Relaxed structures from a DFT study of N on O's site in amorphous In-Ga-Zn oxide (In:Ga:Zn = 2:1:2)

They can include metastable forms and reference structures, such as a clean host or a free molecule. Learned potentials proposed many of the starting structures, and made any amorphous part.

A periodic cell (Ga14In28NO90Zn28, charge +1), relaxed in r2SCAN:
161
Lattice="12.7228 0 0 0 12.7228 0 0 0 12.7228" pbc="T T T"
O 4.945 9.087 0.133
Zn 8.856 0.91 0.193
Zn 0.96 6.749 0.258
Ga 4.745 11.136 0.254
Ga 1.889 12.565 0.347
O 5.164 0.343 0.359
O 12.556 2.593 0.433
O 3.278 3.97 0.434
Ga 1.628 2.908 0.579
In 8.572 7.03 0.61
O 7.748 9.126 0.565
Zn 1.471 9.585 0.643
O 2.932 11.069 0.659
In 4.498 2.285 0.977
O 7.933 12.135 1.042
O 12.403 8.132 1.094
Ga 11.381 12.301 1.067
O 2.517 1.361 1.169
O 9.225 5.123 1.201
O 10.49 10.613 1.277
O 7.82 2.243 1.391
O 0.444 12.135 1.429
O 6.526 6.624 1.535
Ga 8.606 10.53 1.453
O 2.222 6.821 1.712
O 10.423 0.903 1.927
Zn 2.986 5.099 1.98
In 5.85 8.722 2.011
Zn 11.737 2.481 2.127
O 5.42 10.931 2.052
In 6.364 0.222 2.205
O 1.473 3.855 2.296
O 9.619 7.594 2.413
Ga 11.488 7.816 2.632
O 1.748 9.59 2.687
Zn 3.541 10.737 2.886
N 5.089 1.878 2.992
Zn 1.172 0.052 3.131
Ga 2.559 7.939 3.082
In 8.98 1.92 3.183
In 9.802 5.403 3.153
O 10.523 3.441 3.333
O 8.615 10.29 3.295
O 4.2 5.369 3.381
O 11.72 6.204 3.441
O 4.197 8.754 3.425
In 6.214 5.716 3.584
O 0.195 1.711 3.654
O 5.977 2.848 3.667
Zn 10.532 10.794 3.719
O 6.761 7.941 3.779
Zn 8.625 8.358 3.945
O 11.627 9.113 3.941
O 12.148 11.849 3.938
O 2.854 12.223 3.936
O 7.559 0.507 3.995
Ga 1.314 3.185 3.952
Zn 0.584 10.258 4.073
O 8.052 5.05 4.247
Zn 3.732 1.276 4.371
O 2.031 7.155 4.71
Zn 0.215 6.159 4.911
In 7.821 11.404 5.016
O 9.952 1.62 5.115
Zn 3.445 5.685 5.102
O 5.889 10.653 5.111
In 11.826 0.751 5.222
Zn 6.416 1.84 5.249
O 2.535 2.607 5.183
O 0.34 4.252 5.154
Zn 11.172 3.516 5.271
In 5.488 8.528 5.355
O 5.341 6.307 5.568
O 9.355 7.661 5.558
O 9.764 10.717 5.603
O 4.928 0.841 6.033
In 11.037 8.796 5.98
O 0.796 10.103 5.996
Zn 8.333 4.556 6.114
In 4.33 11.419 6.245
O 12.538 7.371 6.407
O 10.196 4.57 6.53
In 1.828 8.39 6.456
O 7.422 2.854 6.562
O 3.812 9.187 6.576
Zn 8.905 1.607 6.73
O 2.743 5.169 6.836
O 12.243 2.312 6.893
In 1.406 3.44 6.939
O 8.054 12.509 6.874
Zn 8.217 7.346 7.022
O 11.758 12.422 6.981
O 6.68 8.573 7.189
O 2.859 12.32 7.311
In 5.468 5.273 7.362
In 0.958 11.59 7.509
In 9.939 11.424 7.612
O 7.532 5.61 7.682
In 4.116 1.464 7.932
O 10.703 9.504 7.887
Zn 12.598 6.713 8.214
O 5.34 11.051 8.189
O 5.005 3.487 8.259
O 0.129 4.802 8.347
Ga 6.887 12.069 8.288
Ga 11.709 1.165 8.44
O 9.882 2.016 8.359
In 10.898 3.921 8.36
O 1.717 7.571 8.428
O 2.336 2.418 8.517
Zn 6.823 2.841 8.483
Ga 2.824 6.068 8.467
O 4.519 6.724 8.471
In 4.921 8.779 8.517
O 6.231 0.962 8.898
Zn 7.675 9.14 8.939
O 0.603 0.397 9.027
O 8.958 7.633 9.019
O 8.215 10.976 9.009
O 0.499 10.366 9.097
O 10.707 12.419 9.354
Ga 10.437 8.697 9.49
In 8.232 5.676 9.741
Zn 4.069 11.305 9.827
O 3.787 0.52 9.942
O 11.959 2.613 9.896
O 7.828 3.607 9.897
O 2.488 5.106 9.938
O 10.289 5.198 9.941
O 11.941 7.628 9.861
O 3.473 9.44 9.959
Ga 2.003 1.225 10.051
Zn 8.953 2.017 10.118
O 6.336 8.482 10.118
In 1.349 8.901 10.188
In 0.717 4.099 10.307
In 12.412 11.715 10.551
Zn 9.279 11.772 10.608
O 10.187 10 10.797
O 8.035 0.49 11.041
In 5.863 0.753 11.066
In 3.906 4.14 11.083
Ga 11.253 6.276 11.064
O 2.006 2.736 11.278
O 5.547 11.26 11.264
O 1.391 0.006 11.368
O 4.471 6.147 11.473
Zn 3.896 8.007 11.566
Zn 11.492 1.96 11.705
Zn 6.529 9.515 11.664
O 5.375 2.779 11.755
O 0.032 5.516 11.768
O 7.64 5.701 11.791
O 9.635 2.495 11.913
O 0.223 10.104 11.865
O 10.178 7.42 12.015
O 1.995 8.11 11.986
O 11.081 12.701 12.006
In 11.169 9.236 12.498
Zn 5.869 6.132 12.582
In 8.256 3.805 12.69

A periodic cell (Ga14In28NO90Zn28, charge +1), relaxed in HSE06:
161
Lattice="12.7228 0 0 0 12.7228 0 0 0 12.7228" pbc="T T T"
In 8.399 3.852 0.074
O 4.937 9.098 0.138
Zn 8.799 0.938 0.186
Zn 0.934 6.762 0.269
Ga 4.728 11.146 0.253
Ga 1.868 12.558 0.331
O 5.171 0.335 0.357
O 12.535 2.621 0.442
O 3.256 3.944 0.478
Ga 1.605 2.905 0.601
In 8.597 7.075 0.626
O 7.743 9.154 0.576
Zn 1.447 9.591 0.642
O 2.917 11.073 0.646
In 4.467 2.245 0.978
Ga 11.36 12.305 1.033
O 12.377 8.149 1.098
O 7.922 12.163 1.086
O 2.487 1.349 1.155
O 9.342 5.213 1.218
O 10.471 10.625 1.238
O 7.885 2.31 1.42
O 0.417 12.133 1.399
O 6.562 6.654 1.513
Ga 8.602 10.553 1.464
O 2.196 6.81 1.729
O 10.431 0.905 1.912
Zn 2.975 5.094 2.012
In 5.837 8.732 2.001
Zn 11.724 2.494 2.143
O 5.399 10.928 2.051
In 6.33 0.186 2.236
O 1.467 3.842 2.322
O 9.618 7.636 2.426
Ga 11.479 7.84 2.644
O 1.733 9.578 2.686
Zn 3.509 10.733 2.875
N 5.071 1.829 2.975
Zn 1.135 0.064 3.096
Ga 2.555 7.94 3.079
In 9.007 1.871 3.191
In 9.809 5.422 3.193
O 8.627 10.322 3.305
O 10.492 3.448 3.351
O 4.226 5.394 3.379
O 4.191 8.753 3.411
O 11.702 6.237 3.471
In 6.218 5.794 3.575
O 0.174 1.717 3.664
O 5.912 2.796 3.654
O 6.744 7.979 3.771
Zn 10.54 10.799 3.756
Zn 8.614 8.386 3.945
O 12.158 11.848 3.949
O 2.804 12.219 3.895
O 7.563 0.497 3.991
Ga 1.305 3.172 3.973
O 11.628 9.118 3.97
Zn 0.596 10.26 4.1
O 8.038 5.107 4.237
Zn 3.708 1.231 4.37
O 2.038 7.171 4.717
Zn 0.225 6.163 4.92
In 7.83 11.417 5.032
O 9.984 1.574 5.101
Zn 3.456 5.713 5.103
O 5.91 10.653 5.139
In 11.855 0.736 5.237
Zn 6.394 1.835 5.238
O 2.516 2.578 5.193
O 0.345 4.254 5.163
Zn 11.183 3.498 5.28
In 5.491 8.544 5.364
O 5.34 6.342 5.566
O 9.33 7.661 5.557
O 9.752 10.701 5.621
O 4.922 0.805 6.028
In 11.01 8.76 5.984
O 0.882 10.118 6.006
Zn 8.34 4.551 6.096
In 4.37 11.395 6.302
O 12.543 7.389 6.411
O 7.473 2.825 6.496
O 10.199 4.541 6.54
In 1.843 8.388 6.467
O 3.832 9.17 6.597
Zn 8.944 1.591 6.723
O 2.719 5.181 6.828
O 12.261 2.296 6.885
In 1.413 3.438 6.94
O 8.077 12.498 6.886
Zn 8.203 7.352 7.034
O 11.781 12.403 6.98
O 6.665 8.567 7.205
In 5.48 5.292 7.34
O 2.881 12.295 7.324
In 0.979 11.589 7.518
In 9.96 11.405 7.615
O 7.53 5.608 7.66
In 4.104 1.454 7.905
O 10.701 9.483 7.881
O 5.016 3.45 8.056
Zn 12.608 6.709 8.212
O 5.374 11.036 8.208
Ga 6.91 12.07 8.303
Ga 11.72 1.157 8.438
O 9.906 2.002 8.364
Zn 6.809 2.822 8.389
In 10.906 3.905 8.363
O 0.126 4.795 8.351
O 1.731 7.562 8.429
O 2.344 2.414 8.504
Ga 2.826 6.047 8.467
O 4.524 6.691 8.486
In 4.921 8.744 8.537
O 6.235 0.954 8.898
Zn 7.665 9.14 8.949
O 0.614 0.4 9.02
O 8.947 7.622 9.028
O 8.231 10.972 9.012
O 0.525 10.371 9.103
O 10.731 12.398 9.338
Ga 10.428 8.689 9.489
In 8.252 5.644 9.721
O 7.813 3.611 9.779
O 11.931 7.623 9.85
Zn 4.081 11.299 9.813
O 3.786 0.522 9.923
O 11.972 2.616 9.893
O 2.493 5.086 9.937
O 10.297 5.191 9.932
Ga 2.01 1.239 10.044
O 3.476 9.428 9.952
Zn 8.909 2.044 10.114
O 6.332 8.482 10.13
In 1.366 8.904 10.18
In 0.707 4.109 10.309
In 12.429 11.719 10.539
Zn 9.302 11.792 10.598
O 10.176 9.987 10.79
O 8.02 0.498 11.047
In 5.835 0.762 11.054
Ga 11.246 6.285 11.055
In 3.85 4.151 11.16
O 1.98 2.747 11.283
O 5.53 11.27 11.268
O 1.392 0.014 11.353
O 4.458 6.13 11.551
Zn 3.877 7.988 11.611
Zn 11.49 1.968 11.703
O 5.285 2.748 11.744
Zn 6.509 9.532 11.666
O 0.021 5.526 11.755
O 7.713 5.656 11.803
O 9.629 2.513 11.893
O 0.212 10.109 11.851
O 10.181 7.435 12.009
O 1.972 8.114 11.98
O 11.083 12.705 11.975
Zn 5.954 6.104 12.532
In 11.165 9.249 12.482

A periodic cell (Ga14In28O91Zn28), relaxed in r2SCAN:
161
Lattice="12.7228 0 0 0 12.7228 0 0 0 12.7228" pbc="T T T"
Zn 5.847 5.628 0.114
Zn 8.878 0.85 0.184
O 4.911 9.157 0.196
Zn 0.964 6.767 0.301
Ga 4.768 11.226 0.314
In 8.043 3.734 0.406
Ga 1.961 12.638 0.421
O 5.266 0.485 0.475
O 12.575 2.574 0.49
O 3.277 3.912 0.534
O 7.766 9.137 0.546
In 8.513 6.997 0.593
Ga 1.663 2.876 0.666
Zn 1.453 9.68 0.701
O 2.978 11.13 0.774
O 8.009 12.042 0.981
O 12.42 8.098 1.139
Ga 11.436 12.271 1.097
In 4.768 2.487 1.171
O 2.588 1.387 1.313
O 9.251 5.131 1.278
O 10.567 10.577 1.319
O 6.151 4.139 1.367
O 0.498 12.104 1.447
O 6.509 6.82 1.515
Ga 8.683 10.465 1.46
O 7.894 1.962 1.659
O 2.377 6.844 1.665
O 10.57 0.85 2.041
In 5.911 8.807 2.043
Zn 2.984 5.082 2.054
O 5.47 10.984 2.09
In 6.507 0.199 2.206
Zn 11.805 2.499 2.21
O 1.419 3.887 2.361
O 9.613 7.613 2.407
Ga 11.465 7.81 2.661
O 1.732 9.583 2.714
Zn 3.57 10.741 2.912
Ga 2.573 7.957 3.085
Zn 1.175 0.022 3.159
O 5.173 1.646 3.217
In 9.801 5.382 3.22
In 9.158 1.747 3.315
In 6.205 5.705 3.349
O 8.658 10.289 3.315
O 10.556 3.414 3.424
O 4.205 8.777 3.423
O 4.224 5.073 3.473
O 11.708 6.2 3.484
O 0.254 1.691 3.725
O 6.779 7.978 3.813
Zn 10.567 10.789 3.771
O 7.585 0.425 4.043
Ga 1.34 3.187 4.015
Zn 8.645 8.329 3.964
O 11.647 9.094 3.982
O 12.202 11.821 4.01
O 2.824 12.151 4.016
O 7.984 5.037 4.207
Zn 0.617 10.224 4.154
Zn 3.651 1.181 4.45
O 2.038 7.131 4.69
Zn 0.214 6.142 4.939
Zn 6.297 1.693 5.001
Zn 3.446 5.646 5.121
O 5.876 10.633 5.137
In 7.825 11.318 5.075
O 10.04 1.512 5.206
O 2.572 2.614 5.233
O 0.343 4.239 5.21
In 11.939 0.714 5.32
Zn 11.193 3.469 5.363
In 5.49 8.505 5.375
O 5.29 6.339 5.515
O 9.385 7.634 5.579
O 9.787 10.686 5.645
O 4.899 0.785 6.046
In 11.062 8.777 6.024
Zn 8.267 4.535 6.068
O 0.78 10.043 6.08
O 7.365 2.755 6.253
In 4.306 11.381 6.287
O 12.55 7.328 6.454
In 1.84 8.326 6.492
O 10.12 4.482 6.564
O 3.8 9.167 6.583
Zn 8.867 1.592 6.736
O 12.277 2.267 6.932
O 2.659 5.233 6.867
O 8.074 12.474 6.894
In 1.378 3.47 7.008
Zn 8.229 7.351 7.042
O 11.784 12.375 7.064
O 6.667 8.559 7.218
In 5.475 5.35 7.322
O 2.822 12.322 7.327
O 7.526 5.62 7.634
In 0.958 11.538 7.613
In 9.947 11.405 7.661
In 4.088 1.484 7.909
O 10.657 9.461 7.927
O 5.005 3.479 8.01
Zn 6.798 2.807 8.233
O 5.346 11.07 8.196
Zn 12.589 6.693 8.282
Ga 6.888 12.08 8.302
O 9.873 1.942 8.368
In 10.765 3.903 8.443
O 0.041 4.767 8.399
Ga 11.681 1.149 8.505
Ga 2.824 6.064 8.53
O 4.516 6.721 8.519
O 1.704 7.561 8.492
O 2.327 2.445 8.562
In 4.883 8.799 8.568
O 6.23 0.985 8.868
Zn 7.659 9.133 8.949
O 8.203 10.971 9.036
O 0.591 0.414 9.114
O 8.923 7.611 9.066
O 0.399 10.355 9.186
O 10.707 12.386 9.42
O 7.933 3.603 9.501
Ga 10.411 8.674 9.544
In 8.182 5.652 9.803
O 3.369 9.622 9.779
Zn 4.036 11.389 9.806
O 3.791 0.584 9.931
O 11.916 7.611 9.915
O 11.866 2.618 9.985
O 2.451 5.097 9.989
O 10.256 5.206 10.001
Ga 2.005 1.241 10.101
O 6.301 8.549 10.128
Zn 8.849 2.078 10.187
In 1.415 8.945 10.222
In 0.662 4.086 10.353
Zn 9.244 11.749 10.626
In 12.411 11.755 10.642
O 10.163 9.982 10.851
O 8.013 0.493 11.036
In 5.832 0.804 11.065
Ga 11.233 6.261 11.119
In 3.829 4.102 11.169
O 1.967 2.738 11.332
O 5.491 11.346 11.317
O 1.472 12.704 11.428
O 5.334 2.764 11.664
O 4.499 6.043 11.655
Zn 6.46 9.518 11.699
Zn 11.354 2.071 11.821
O 0.026 5.519 11.823
O 7.635 5.604 11.834
O 0.217 10.131 11.936
O 9.453 2.566 12.041
O 2.002 8.16 12.042
O 11.058 0.038 12.075
O 10.169 7.407 12.067
Zn 3.872 7.754 12.072
In 11.184 9.197 12.522

A periodic cell (Ga14In28NO90Zn28, net moment 1 μB), relaxed in r2SCAN:
161
Lattice="12.7228 0 0 0 12.7228 0 0 0 12.7228" pbc="T T T"
Zn 5.835 5.682 0.025
O 4.941 9.171 0.144
Zn 8.952 0.874 0.265
Zn 1.008 6.756 0.309
Ga 4.759 11.181 0.274
O 5.236 0.586 0.372
In 8.046 3.702 0.352
Ga 1.923 12.617 0.388
O 12.517 2.594 0.525
O 3.267 3.879 0.479
Ga 1.604 2.886 0.649
In 8.521 6.989 0.588
O 7.766 9.118 0.561
Zn 1.457 9.647 0.678
O 2.968 11.13 0.715
O 6.043 3.922 0.852
O 7.987 12.016 0.867
O 12.455 8.128 1.123
Ga 11.412 12.295 1.115
O 2.517 1.376 1.292
In 4.603 2.434 1.294
O 9.207 5.11 1.268
O 10.56 10.589 1.309
O 0.476 12.092 1.433
O 6.481 6.756 1.531
Ga 8.681 10.477 1.454
O 7.912 1.988 1.72
O 2.347 6.804 1.719
Zn 3.058 5.079 2.026
In 5.903 8.796 1.989
O 5.454 11.018 2.041
In 6.55 0.227 2.108
O 10.46 0.832 2.054
Zn 11.684 2.443 2.222
O 1.501 3.89 2.35
O 9.645 7.607 2.377
Ga 11.496 7.827 2.64
O 1.775 9.601 2.701
Zn 3.583 10.763 2.893
Zn 1.193 0.065 3.106
Ga 2.583 7.962 3.081
N 5.081 1.59 3.218
In 9.835 5.395 3.186
O 8.688 10.275 3.298
O 4.317 5.023 3.446
O 11.749 6.207 3.436
O 4.226 8.773 3.405
In 9.03 1.84 3.503
O 10.522 3.426 3.468
In 6.22 5.9 3.489
O 0.239 1.706 3.682
O 6.801 8.068 3.791
Zn 10.579 10.819 3.753
Zn 8.694 8.321 3.944
O 7.581 0.29 3.966
Ga 1.305 3.204 3.996
O 11.665 9.113 3.956
O 12.235 11.825 3.981
O 2.834 12.194 3.972
Zn 0.634 10.236 4.119
O 8.038 5.3 4.233
Zn 3.613 1.203 4.54
O 2.063 7.125 4.687
Zn 0.201 6.144 4.931
Zn 6.283 1.538 4.986
Zn 3.443 5.614 5.07
O 5.868 10.64 5.144
In 7.838 11.277 5.062
O 10.116 1.45 5.246
O 2.513 2.618 5.247
O 0.332 4.249 5.206
In 11.996 0.697 5.308
Zn 11.198 3.431 5.4
In 5.491 8.553 5.364
O 7.701 2.699 5.479
O 5.267 6.402 5.483
O 9.447 7.709 5.576
O 9.807 10.713 5.635
Zn 8.285 4.504 6.009
In 11.124 8.847 6.023
O 4.912 0.727 6.076
O 0.762 10.032 6.057
In 4.313 11.353 6.321
O 12.559 7.333 6.445
In 1.84 8.323 6.473
O 10.126 4.488 6.567
O 3.803 9.155 6.618
Zn 8.804 1.65 6.704
O 2.691 5.21 6.832
O 12.317 2.253 6.921
O 8.039 12.495 6.87
In 1.398 3.455 7.008
Zn 8.277 7.342 6.99
O 11.794 12.369 7.056
In 5.539 5.335 7.243
O 6.694 8.547 7.195
O 2.803 12.326 7.263
O 7.574 5.62 7.581
In 9.934 11.459 7.641
In 0.955 11.551 7.586
O 5.17 3.398 7.716
In 4.146 1.442 7.931
O 10.736 9.544 7.929
O 5.344 11.023 8.228
O 9.852 1.936 8.32
Zn 12.604 6.671 8.263
Ga 6.878 12.087 8.29
O 0.026 4.75 8.373
Ga 11.684 1.165 8.476
In 10.709 3.917 8.456
Ga 2.849 6.054 8.482
O 4.566 6.657 8.493
O 1.731 7.554 8.464
O 2.411 2.448 8.562
In 4.939 8.734 8.559
O 6.196 0.966 8.871
Zn 7.699 9.156 8.903
O 8.986 7.658 9.008
O 8.211 10.996 9.021
O 0.594 0.438 9.084
Zn 6.374 3.034 9.144
O 0.518 10.382 9.193
O 10.712 12.412 9.415
O 8.08 3.684 9.517
Ga 10.461 8.723 9.52
In 8.241 5.754 9.794
O 3.741 0.445 9.92
O 2.415 5.112 9.938
O 11.973 7.654 9.905
Zn 4.047 11.261 9.857
O 11.827 2.628 9.965
O 10.309 5.284 9.983
O 3.487 9.411 9.973
Ga 2.013 1.236 10.078
O 6.379 8.518 10.114
Zn 8.893 2.05 10.154
In 1.378 8.886 10.228
In 0.635 4.094 10.328
Zn 9.246 11.784 10.635
In 12.407 11.759 10.619
O 5.333 2.834 10.827
O 10.178 10.008 10.84
O 8.008 0.523 11.022
In 5.814 0.752 11.037
Ga 11.279 6.307 11.127
In 3.795 4.165 11.153
O 1.921 2.746 11.315
O 5.532 11.314 11.31
O 1.407 0.027 11.418
O 4.445 6.117 11.611
Zn 3.921 7.937 11.726
Zn 6.537 9.512 11.68
Zn 11.37 2.062 11.807
O 0.051 5.527 11.823
O 7.641 5.702 11.796
O 0.223 10.134 11.907
O 9.47 2.554 12.03
O 11.048 0.042 12.079
O 10.191 7.429 12.068
O 2.01 8.149 12.05
In 11.191 9.223 12.522

A periodic cell (Ga14In28NO90Zn28, net moment 1 μB), relaxed in HSE06:
161
Lattice="12.7228 0 0 0 12.7228 0 0 0 12.7228" pbc="T T T"
Zn 5.904 5.622 0.026
O 4.889 9.134 0.198
Zn 8.96 0.856 0.258
Zn 0.95 6.79 0.308
Ga 4.736 11.197 0.288
O 5.248 0.583 0.371
In 8.085 3.673 0.391
Ga 1.909 12.624 0.38
O 12.525 2.608 0.537
O 3.281 3.837 0.501
In 8.518 6.997 0.581
O 7.73 9.115 0.58
Ga 1.607 2.885 0.676
Zn 1.404 9.699 0.696
O 2.954 11.145 0.728
O 6.085 3.862 0.834
O 7.991 12.011 0.882
O 12.434 8.141 1.134
Ga 11.404 12.273 1.099
O 2.501 1.366 1.299
In 4.622 2.414 1.282
O 9.201 5.122 1.26
O 10.544 10.573 1.276
O 0.466 12.083 1.421
O 6.484 6.753 1.541
Ga 8.673 10.465 1.454
O 2.449 6.859 1.618
O 7.942 1.969 1.738
Zn 3.069 5.091 2.01
In 5.916 8.804 2.006
O 5.456 11.023 2.033
In 6.565 0.22 2.111
O 10.472 0.804 2.061
Zn 11.678 2.416 2.227
O 1.509 3.918 2.357
O 9.629 7.607 2.374
Ga 11.468 7.842 2.645
O 1.76 9.586 2.706
Zn 3.579 10.766 2.898
Zn 1.186 0.069 3.091
Ga 2.602 7.965 3.058
N 5.089 1.572 3.196
In 9.831 5.388 3.169
O 8.692 10.281 3.299
O 4.326 5.075 3.432
O 11.724 6.222 3.435
O 4.23 8.788 3.398
In 9.041 1.823 3.514
O 10.505 3.425 3.451
In 6.227 5.922 3.499
O 0.244 1.712 3.689
O 6.787 8.073 3.802
Zn 10.583 10.828 3.775
Zn 8.684 8.322 3.941
O 7.585 0.283 3.97
Ga 1.305 3.21 3.992
O 11.652 9.115 3.97
O 12.247 11.827 3.993
O 2.821 12.198 3.959
Zn 0.636 10.231 4.143
O 8.042 5.306 4.216
Zn 3.611 1.191 4.553
O 2.064 7.127 4.654
Zn 0.197 6.146 4.919
Zn 6.306 1.515 5.017
Zn 3.458 5.63 5.074
In 7.845 11.283 5.067
O 10.155 1.453 5.233
O 2.518 2.632 5.232
O 0.332 4.25 5.198
O 5.887 10.641 5.167
In 12.022 0.691 5.316
Zn 11.201 3.423 5.383
In 5.497 8.555 5.379
O 7.732 2.689 5.462
O 5.281 6.397 5.497
O 9.418 7.713 5.583
O 9.798 10.715 5.639
Zn 8.301 4.505 5.994
In 11.097 8.816 6.017
O 4.905 0.733 6.084
O 0.817 10.033 6.07
O 12.565 7.346 6.428
In 4.337 11.344 6.352
In 1.857 8.315 6.46
O 10.138 4.467 6.568
O 3.814 9.143 6.589
Zn 8.848 1.659 6.699
O 2.677 5.216 6.826
O 12.338 2.247 6.919
O 8.069 12.515 6.86
In 1.405 3.457 6.994
Zn 8.26 7.348 7.014
O 11.823 12.363 7.054
O 6.666 8.531 7.207
In 5.552 5.351 7.261
O 2.821 12.296 7.288
O 7.58 5.604 7.577
In 0.973 11.53 7.609
In 9.963 11.453 7.633
O 5.172 3.417 7.717
In 4.154 1.464 7.931
O 10.714 9.526 7.903
O 5.396 11.047 8.205
O 9.88 1.958 8.33
Zn 12.611 6.684 8.251
Ga 6.911 12.113 8.274
In 10.755 3.916 8.442
O 0.045 4.758 8.373
O 1.735 7.546 8.448
Ga 11.702 1.166 8.473
O 2.409 2.448 8.534
Ga 2.844 6.039 8.482
O 4.555 6.649 8.495
In 4.905 8.726 8.573
O 6.206 0.969 8.879
Zn 7.671 9.173 8.903
O 8.963 7.66 9.017
O 8.234 11.004 8.987
O 0.604 0.436 9.085
Zn 6.348 3.036 9.168
O 0.449 10.377 9.197
O 10.724 12.413 9.401
O 8.048 3.687 9.548
Ga 10.449 8.721 9.5
O 3.388 9.571 9.731
In 8.259 5.739 9.788
Zn 4.049 11.337 9.773
O 3.751 0.507 9.909
O 2.434 5.098 9.944
O 11.943 7.645 9.882
O 11.856 2.64 9.968
O 10.313 5.271 9.96
Ga 2.013 1.254 10.067
O 6.346 8.543 10.093
Zn 8.893 2.066 10.161
In 1.435 8.931 10.185
In 0.644 4.112 10.329
Zn 9.247 11.778 10.606
In 12.41 11.774 10.619
O 5.312 2.813 10.841
O 10.153 9.987 10.825
O 8.009 0.52 11.022
In 5.821 0.741 11.039
Ga 11.267 6.311 11.101
In 3.774 4.118 11.17
O 1.916 2.757 11.313
O 5.481 11.309 11.325
O 1.415 0.036 11.408
O 4.431 6.029 11.705
Zn 6.428 9.471 11.687
Zn 11.385 2.073 11.811
O 0.038 5.538 11.806
O 7.666 5.736 11.781
O 0.196 10.163 11.915
O 9.478 2.549 12.04
O 1.956 8.184 12.023
O 11.053 0.049 12.073
O 10.205 7.42 12.084
Zn 3.792 7.708 12.185
In 11.184 9.222 12.492

A periodic cell (Ga14In28NO90Zn28, charge -1), relaxed in r2SCAN:
161
Lattice="12.7228 0 0 0 12.7228 0 0 0 12.7228" pbc="T T T"
Zn 5.9 5.668 0.019
Zn 8.849 0.86 0.205
O 4.89 9.122 0.184
In 8.123 3.73 0.345
Zn 0.963 6.758 0.296
Ga 4.733 11.239 0.293
O 5.188 0.593 0.41
Ga 1.867 12.556 0.383
O 12.553 2.608 0.475
O 3.358 3.725 0.539
O 7.741 9.133 0.534
In 8.535 7.024 0.569
Ga 1.656 2.805 0.683
Zn 1.405 9.661 0.697
O 2.948 11.102 0.718
O 6.184 4.052 1.041
O 7.922 12.042 0.951
O 12.446 8.123 1.115
Ga 11.399 12.254 1.076
O 9.298 5.157 1.211
O 10.511 10.573 1.263
O 2.333 1.246 1.448
Ga 8.64 10.484 1.445
O 0.437 11.943 1.422
In 4.814 2.532 1.492
O 6.517 6.792 1.515
O 2.438 6.824 1.61
O 7.933 1.994 1.656
O 10.532 0.835 2.016
Zn 3.055 5.058 1.974
In 5.914 8.804 2.01
O 5.417 10.976 2.053
In 6.462 0.195 2.233
Zn 11.739 2.49 2.171
O 1.493 3.895 2.335
O 9.643 7.63 2.378
Ga 11.492 7.852 2.646
O 1.762 9.545 2.695
Zn 3.553 10.736 2.909
Zn 1.204 0.138 3.029
Ga 2.6 7.926 3.058
In 9.844 5.407 3.16
N 5.141 1.558 3.291
O 8.668 10.293 3.293
In 9.133 1.754 3.354
O 10.533 3.431 3.393
O 4.303 5.064 3.406
In 6.245 5.853 3.439
O 11.755 6.225 3.427
O 4.233 8.736 3.413
O 0.203 1.728 3.672
Zn 10.567 10.825 3.75
O 6.816 8.033 3.8
O 11.685 9.149 3.935
O 7.659 0.376 4.011
Ga 1.328 3.183 3.985
Zn 8.698 8.355 3.953
O 12.197 11.857 3.972
O 2.706 12.061 4.045
Zn 0.681 10.327 4.107
O 8.052 5.208 4.196
Zn 3.636 1.101 4.457
O 2.07 7.092 4.655
Zn 6.233 1.831 4.889
Zn 0.215 6.13 4.92
Zn 3.477 5.605 5.071
O 5.883 10.638 5.115
In 7.832 11.34 5.071
O 10.052 1.577 5.243
O 2.51 2.545 5.226
O 0.333 4.233 5.178
In 11.93 0.726 5.286
Zn 11.174 3.457 5.347
In 5.509 8.532 5.364
O 5.314 6.348 5.479
O 9.476 7.721 5.565
O 9.796 10.734 5.619
O 7.406 2.836 5.97
Zn 8.315 4.539 6.032
In 11.171 8.862 5.997
O 0.74 10.002 6.046
O 4.909 0.753 6.089
In 4.341 11.38 6.304
O 12.581 7.323 6.428
O 10.167 4.545 6.544
In 1.864 8.306 6.453
O 3.816 9.147 6.572
Zn 8.724 1.692 6.738
O 2.672 5.196 6.806
O 12.298 2.26 6.915
O 8.073 12.508 6.9
In 1.394 3.437 6.977
Zn 8.307 7.398 6.997
O 11.795 12.374 7.028
O 6.698 8.562 7.191
In 5.599 5.305 7.253
O 2.845 12.226 7.398
O 7.61 5.677 7.609
In 0.948 11.521 7.571
In 9.931 11.463 7.627
In 4.147 1.475 7.916
O 10.711 9.54 7.887
O 5.005 3.507 7.985
Zn 12.635 6.664 8.248
O 5.388 11.043 8.201
O 9.87 1.951 8.319
Ga 6.894 12.118 8.305
In 10.75 3.912 8.421
O 0.056 4.745 8.371
O 1.762 7.517 8.448
Ga 11.691 1.161 8.46
O 2.361 2.42 8.542
Ga 2.883 6.004 8.474
O 4.579 6.657 8.454
In 4.91 8.742 8.556
O 6.206 0.985 8.913
Zn 7.68 9.171 8.918
O 8.992 7.687 9.018
O 8.214 11.002 9.034
O 0.589 0.405 9.073
Zn 6.384 3.031 9.202
O 0.426 10.338 9.154
O 10.705 12.421 9.39
O 8.095 3.689 9.506
Ga 10.487 8.733 9.489
Zn 4.006 11.363 9.727
In 8.26 5.762 9.768
O 3.395 9.576 9.753
O 3.761 0.534 9.941
O 2.465 5.07 9.947
O 11.979 7.644 9.873
O 11.868 2.618 9.957
O 10.323 5.275 9.95
Ga 1.997 1.226 10.064
Zn 8.906 2.052 10.135
O 6.353 8.504 10.095
In 1.431 8.911 10.181
In 0.666 4.082 10.328
In 12.389 11.732 10.591
Zn 9.256 11.779 10.62
O 10.218 10.023 10.805
O 8.015 0.511 11.032
O 5.469 2.857 10.978
In 5.802 0.748 11.089
Ga 11.284 6.307 11.089
In 3.81 4.057 11.173
O 1.957 2.724 11.331
O 5.481 11.307 11.32
O 1.394 0.014 11.406
O 4.405 6.003 11.719
Zn 6.409 9.485 11.667
Zn 11.381 2.036 11.79
O 0.049 5.525 11.8
O 7.67 5.712 11.776
O 0.226 10.124 11.884
O 11.048 0.023 12.048
O 9.492 2.545 12.001
O 10.199 7.435 12.034
O 1.967 8.147 12.021
Zn 3.81 7.714 12.16
In 11.192 9.22 12.495
